Relaxed structures from a DFT study of the Frank partial of interstitial type in CdTe (F-43m)

They can include metastable forms and reference structures, such as a clean host or a free molecule. Learned potentials proposed many of the starting structures, and made any amorphous part.

A clean dipole's atoms and cell (156 Cd and 156 Te atoms), relaxed in r2SCAN:
312
Lattice="24.2598 -24.7096 0.0103 23.8114 24.7096 0.0083 0 0 9.274" pbc="T T T"
Cd 30.673 -14.804 0.017
Te 14.74 -12.527 0.025
Te 30.673 -11.984 0.015
Cd 33.445 -11.398 0.025
Cd 17.314 -11.274 0.012
Te 9.55 -9.493 0.01
Te 33.392 -8.536 0.02
Te 17.403 -8.432 0.015
Cd 12.097 -8.173 0.039
Cd 36.177 -8.059 0.016
Cd 19.98 -7.184 0.007
Cd 28.09 -7.118 0.01
Te 36.103 -5.169 0.015
Cd 6.783 -5.091 0.026
Cd 38.919 -4.911 0.016
Te 19.99 -4.325 0.01
Cd 30.87 -3.4 0.016
Cd 22.663 -3.318 0.008
Te 6.704 -2.273 0.02
Cd 4.044 -1.379 0.008
Te 30.866 -0.513 0.012
Cd 36.592 -0.217 0.014
Cd 17.057 0.297 0.007
Cd 25.339 0.461 0.011
Cd 33.574 0.511 0.014
Te 25.276 3.317 0.012
Te 33.501 3.515 0.015
Cd 19.712 4.242 0.023
Cd 27.985 4.259 0.013
Cd 35.802 5.234 0.02
Te 19.822 7.13 0.009
Te 27.997 7.123 0.014
Cd 22.54 8.018 0.011
Te 35.898 8.053 0.02
Cd 30.647 8.201 0.015
Cd 14.649 8.762 0.023
Cd 38.447 9.356 0.022
Te 22.622 10.877 0.01
Te 30.695 11.068 0.016
Te 14.587 11.637 0.007
Cd 25.305 11.828 0.013
Cd 17.368 12.157 0.01
Cd 33.241 12.375 0.019
Te 25.346 14.677 0.012
Te 17.353 14.992 0.006
Cd 20.091 15.713 0.007
Cd 27.996 15.698 0.016
Te 27.983 18.536 0.015
Te 12.245 -5.347 0.069
Te 16.986 3.309 0.07
Te 11.806 8.564 0.07
Cd 11.788 5.801 0.325
Cd 37.767 1.945 1.437
Te 8.053 1.569 2.043
Cd 40.544 -1.438 2.146
Cd 13.668 -1.047 2.114
Cd 8.061 -1.23 2.242
Cd 5.353 2.411 2.203
Te 24.284 -23.309 2.311
Te 21.455 -19.5 2.322
Te 29.27 -19.487 2.304
Cd 24.083 -18.463 2.319
Te 16.071 -16.116 2.317
Te 31.98 -15.787 2.327
Te 24.021 -15.639 2.321
Cd 18.671 -14.942 2.32
Cd 26.68 -14.663 2.321
Te 18.711 -12.111 2.325
Te 26.686 -11.833 2.327
Cd 21.322 -10.956 2.321
Cd 29.388 -10.955 2.331
Te 37.491 -9.119 2.331
Te 21.357 -8.109 2.322
Te 29.411 -8.115 2.332
Cd 15.99 -7.562 2.307
Cd 32.161 -7.383 2.331
Cd 24.024 -7.098 2.325
Te 8.244 -5.856 2.315
Te 40.3 -5.889 2.291
Cd 43.043 -5.206 2.318
Te 16.032 -4.706 2.268
Te 32.169 -4.498 2.334
Te 24.057 -4.247 2.321
Cd 34.943 -3.906 2.311
Cd 18.586 -3.415 2.331
Cd 26.759 -3.317 2.326
Te 2.845 -2.393 2.348
Te 43.152 -2.385 2.28
Te 18.504 -0.532 2.334
Te 26.754 -0.459 2.329
Cd 21.204 0.459 2.32
Cd 29.47 0.459 2.335
Te 40.347 1.341 2.338
Cd 45.469 2.398 2.335
Te 21.137 3.323 2.339
Te 29.399 3.331 2.332
Te 12.812 4.115 2.279
Cd 23.868 4.23 2.334
Cd 32.049 4.413 2.313
Te 37.325 4.536 2.324
Cd 15.606 4.57 2.311
Cd 39.901 5.781 2.304
Cd 7.662 6.112 2.305
Te 23.916 7.087 2.329
Te 32.028 7.299 2.344
Te 15.794 7.495 2.329
Cd 26.609 8.048 2.327
Cd 18.547 8.202 2.331
Te 26.668 10.904 2.328
Te 18.597 11.067 2.334
Cd 21.321 11.87 2.333
Cd 29.316 11.97 2.33
Cd 13.292 12.716 2.326
Te 21.356 14.714 2.334
Te 29.378 14.822 2.329
Cd 24.038 15.638 2.335
Cd 16.04 15.993 2.31
Cd 31.967 16.024 2.333
Te 24.029 18.477 2.336
Cd 26.674 19.479 2.338
Te 34.739 -12.391 2.37
Cd 13.344 -11.766 2.357
Te 13.469 -8.929 2.38
Cd 10.821 -4.598 2.379
Te 35.086 -0.91 2.447
Cd 34.498 8.753 2.37
Cd 10.491 9.486 2.422
Te 34.624 11.593 2.355
Cd 24.022 23.288 2.35
Te 10.868 -1.762 2.479
Te 3.983 1.453 4.504
Cd 11.756 5.475 4.505
Cd 25.599 -22.279 4.576
Te 25.373 -19.456 4.628
Cd 20.153 -18.557 4.64
Cd 28.013 -18.472 4.623
Te 20.067 -15.751 4.644
Te 27.986 -15.651 4.633
Cd 30.674 -14.785 4.626
Cd 22.7 -14.686 4.641
Te 30.691 -11.962 4.648
Te 22.687 -11.856 4.644
Cd 17.31 -11.269 4.635
Cd 25.357 -10.872 4.646
Te 17.388 -8.422 4.622
Te 25.385 -8.031 4.646
Cd 19.978 -7.202 4.641
Cd 6.826 -5.068 4.617
Cd 39.059 -4.96 4.649
Te 20.001 -4.341 4.63
Te 28.131 -4.265 4.649
Cd 22.671 -3.321 4.637
Te 6.845 -2.237 4.59
Te 39.428 -2.172 4.646
Cd 36.727 -1.714 4.647
Cd 4.169 -1.364 4.627
Cd 44.336 -1.425 4.649
Te 22.627 -0.464 4.632
Cd 25.339 0.463 4.643
Cd 33.561 0.504 4.649
Te 44.21 1.387 4.646
Cd 8.954 2.371 4.576
Cd 41.589 2.372 4.647
Te 16.938 3.351 4.629
Cd 19.693 4.24 4.647
Te 8.937 5.178 4.629
Te 19.824 7.128 4.649
Cd 22.544 8.015 4.649
Cd 14.605 8.724 4.635
Te 22.632 10.874 4.647
Te 14.553 11.596 4.646
Cd 25.316 11.829 4.649
Cd 17.331 12.154 4.644
Te 25.367 14.678 4.646
Te 17.317 14.996 4.645
Cd 20.058 15.715 4.646
Te 20.052 18.545 4.643
Te 28.025 18.546 4.642
Cd 22.728 19.464 4.647
Te 22.715 22.301 4.644
Te 14.757 -12.578 4.654
Cd 33.454 -11.324 4.682
Te 9.534 -9.466 4.659
Te 33.43 -8.467 4.662
Cd 12.068 -8.121 4.694
Cd 36.225 -8.02 4.651
Cd 28.085 -7.118 4.651
Te 36.193 -5.087 4.651
Cd 14.709 -3.946 4.654
Cd 30.864 -3.418 4.652
Te 14.575 -1.092 4.705
Te 30.886 -0.526 4.651
Cd 17.097 0.4 4.657
Te 25.283 3.319 4.652
Te 33.442 3.429 4.652
Cd 27.993 4.264 4.652
Cd 35.776 5.042 4.652
Te 41.322 5.131 4.652
Te 27.985 7.126 4.65
Te 35.934 7.901 4.653
Cd 30.626 8.211 4.652
Te 11.792 8.327 4.674
Cd 38.454 9.292 4.653
Te 30.684 11.078 4.653
Cd 33.217 12.41 4.66
Cd 28.017 15.705 4.651
Te 12.155 -5.289 4.768
Te 11.693 1.771 4.998
Cd 11.551 -1.087 5.105
Te 7.641 1.407 6.834
Te 24.36 -23.289 6.912
Te 21.463 -19.509 6.949
Cd 24.087 -18.467 6.945
Cd 18.63 -3.401 6.947
Te 2.874 -2.384 6.92
Te 35.091 -0.908 6.85
Te 40.322 1.338 6.939
Cd 45.53 2.389 6.932
Cd 5.04 2.461 6.905
Cd 7.678 6.167 6.933
Cd 34.5 8.744 6.94
Te 24.046 18.478 6.949
Cd 24.049 23.305 6.918
Te 29.271 -19.44 6.955
Te 16.067 -16.109 6.978
Te 31.965 -15.748 6.956
Te 24.028 -15.643 6.954
Cd 18.665 -14.928 6.96
Cd 26.69 -14.673 6.957
Te 34.743 -12.433 6.977
Te 18.701 -12.096 6.96
Cd 13.348 -11.786 6.961
Te 26.688 -11.841 6.962
Cd 21.317 -10.953 6.964
Cd 29.388 -10.963 6.968
Te 37.486 -9.121 6.973
Te 13.481 -8.952 6.985
Te 21.351 -8.106 6.963
Te 29.413 -8.12 6.967
Cd 16.018 -7.623 6.964
Cd 32.159 -7.376 6.986
Cd 24.02 -7.095 6.963
Te 40.294 -5.891 7.011
Te 8.184 -5.846 6.972
Cd 43.036 -5.208 6.985
Te 16.114 -4.774 6.951
Te 32.17 -4.493 6.972
Te 24.049 -4.244 6.963
Cd 34.945 -3.905 6.992
Cd 26.753 -3.316 6.968
Te 43.141 -2.388 7.01
Cd 8.079 -1.399 6.981
Te 18.546 -0.524 6.951
Te 26.749 -0.459 6.963
Cd 21.232 0.466 6.951
Cd 29.466 0.457 6.965
Te 21.128 3.329 6.966
Te 29.4 3.33 6.97
Cd 23.86 4.232 6.967
Cd 32.05 4.412 6.99
Cd 15.869 4.524 7.021
Te 37.32 4.545 6.984
Cd 39.898 5.788 6.998
Te 23.918 7.088 6.969
Te 32.027 7.297 6.961
Te 15.77 7.484 6.968
Cd 26.612 8.048 6.973
Cd 18.54 8.201 6.964
Cd 10.494 9.426 6.961
Te 26.667 10.903 6.971
Te 18.592 11.064 6.958
Te 34.626 11.584 6.961
Cd 21.318 11.867 6.961
Cd 29.314 11.967 6.976
Cd 13.288 12.717 6.963
Te 21.358 14.713 6.956
Te 29.371 14.819 6.976
Cd 24.042 15.638 6.959
Cd 16.035 15.991 6.977
Cd 31.951 16.034 6.988
Cd 26.694 19.484 6.954
Cd 10.717 -4.525 7.104
Te 12.947 4.706 7.148
Cd 40.535 -1.438 7.15
Te 10.75 -1.757 7.622
Te 11.962 2.104 7.724
Cd 37.749 1.949 7.862
Te 14.548 -0.941 8.845
Cd 9.193 2.531 8.838
Cd 14.696 -3.779 9.186
Te 9.012 5.274 9.244
Cd 25.527 -22.277 9.28
Te 25.352 -19.454 9.271
Cd 20.152 -18.572 9.269
Cd 27.992 -18.474 9.276
Te 20.066 -15.764 9.273
Te 27.98 -15.655 9.281
Cd 22.699 -14.696 9.272
Te 22.691 -11.863 9.277
Cd 25.359 -10.873 9.279
Te 25.388 -8.031 9.28
Te 28.14 -4.263 9.283
Te 38.862 -2.08 9.288
Cd 44.498 -1.421 9.278
Te 22.621 -0.461 9.28
Te 3.901 1.441 9.258
Te 44.292 1.383 9.259
Cd 41.634 2.244 9.266
Te 41.354 5.04 9.285
Te 20.095 18.538 9.277
Cd 22.769 19.456 9.274
Te 22.842 22.29 9.263
